Relaxed structures: Cmcm TaB(010) on Fm-3m ZrN(100)

1 cell of TaB(010) on 1 of ZrN(100), with [100] along [011]; the film is strained by +2.8% and −1.0% in the plane and −0.2% along its normal. The learned potential PET-MAD placed the film on the substrate, for up to three pairs of terminations. DFT then relaxed up to 6 Å on each side of the interface, with the rest of the substrate held and the rest of the film rigid, and the same atoms of each slab alone.

The interface (6 B, 6 N, 6 Ta and 6 Zr atoms), relaxed in r2SCAN+rVV10:
24
Lattice="3.2387 0 0 0 3.2387 0 0 0 38.4" pbc="T T F"
N 0.004 0.001 6.871
Zr 1.621 1.62 7.074
N 1.621 1.619 9.226
Zr 3.238 3.237 9.259
N 0 0 11.536
Zr 1.619 1.619 11.536
Zr 0 0 13.826
N 1.619 1.619 13.826
N 0.001 0.001 16.15
Zr 1.621 1.62 16.101
N 1.622 1.621 18.321
Zr 0.003 0.002 18.495
Ta 1.623 1.621 20.503
B 0.004 0.002 21.196
B 0.004 1.622 22.295
Ta 1.623 0.003 23.011
Ta 0.004 1.622 24.819
B 1.623 0.003 25.542
B 1.623 1.622 26.606
Ta 0.005 0.004 27.321
Ta 1.625 1.621 29.121
B 0.004 0.005 29.858
B 0.005 1.619 30.868
Ta 1.624 3.238 31.588

The strained slab of Cmcm TaB(010) alone (6 B and 6 Ta atoms), relaxed in r2SCAN+rVV10:
12
Lattice="3.2387 0 0 0 3.2387 0 0 0 25.6" pbc="T T F"
Ta 1.631 1.624 7.249
B 0.012 0.005 7.96
B 0.012 1.627 8.983
Ta 1.631 0.007 9.72
Ta 0.012 1.627 11.562
B 1.631 0.007 12.27
B 1.631 1.627 13.335
Ta 0.012 0.008 14.049
Ta 1.633 1.625 15.85
B 0.012 0.009 16.586
B 0.013 1.624 17.596
Ta 1.631 0.004 18.317

The interface (6 B, 6 N, 6 Ta and 6 Zr atoms), relaxed in r2SCAN+rVV10:
24
Lattice="3.2387 0 0 0 3.2387 0 0 0 38.4" pbc="T T F"
N 0.004 0.001 6.683
Zr 1.621 1.62 6.887
N 1.621 1.619 9.039
Zr 3.238 3.237 9.071
N 0 0 11.348
Zr 1.619 1.619 11.348
Zr 0 0 13.638
N 1.619 1.619 13.638
Zr 1.62 1.618 15.886
N 0.001 3.238 15.95
N 1.621 1.618 18.233
Zr 0.001 3.237 18.278
Ta 1.621 1.617 20.548
B 0.002 3.236 20.538
Ta 0.003 3.236 22.721
B 1.622 1.616 23.388
B 1.622 3.236 24.501
Ta 0.003 1.616 25.218
Ta 1.622 3.236 27.02
B 0.003 1.616 27.718
B 0.004 3.234 28.831
Ta 1.623 1.615 29.486
Ta 0.005 3.234 31.392
B 1.624 1.615 31.76

The strained slab of Cmcm TaB(010) alone (6 B and 6 Ta atoms), relaxed in r2SCAN+rVV10:
12
Lattice="3.2387 0 0 0 3.2387 0 0 0 25.6" pbc="T T F"
B 0.006 3.234 7.083
Ta 1.625 1.615 7.507
Ta 0.006 3.234 9.42
B 1.625 1.615 10.051
B 1.625 3.235 11.202
Ta 0.006 1.615 11.901
Ta 1.625 3.235 13.707
B 0.006 1.615 14.404
B 0.006 3.233 15.517
Ta 1.626 1.614 16.172
Ta 0.008 3.233 18.079
B 1.627 1.614 18.446
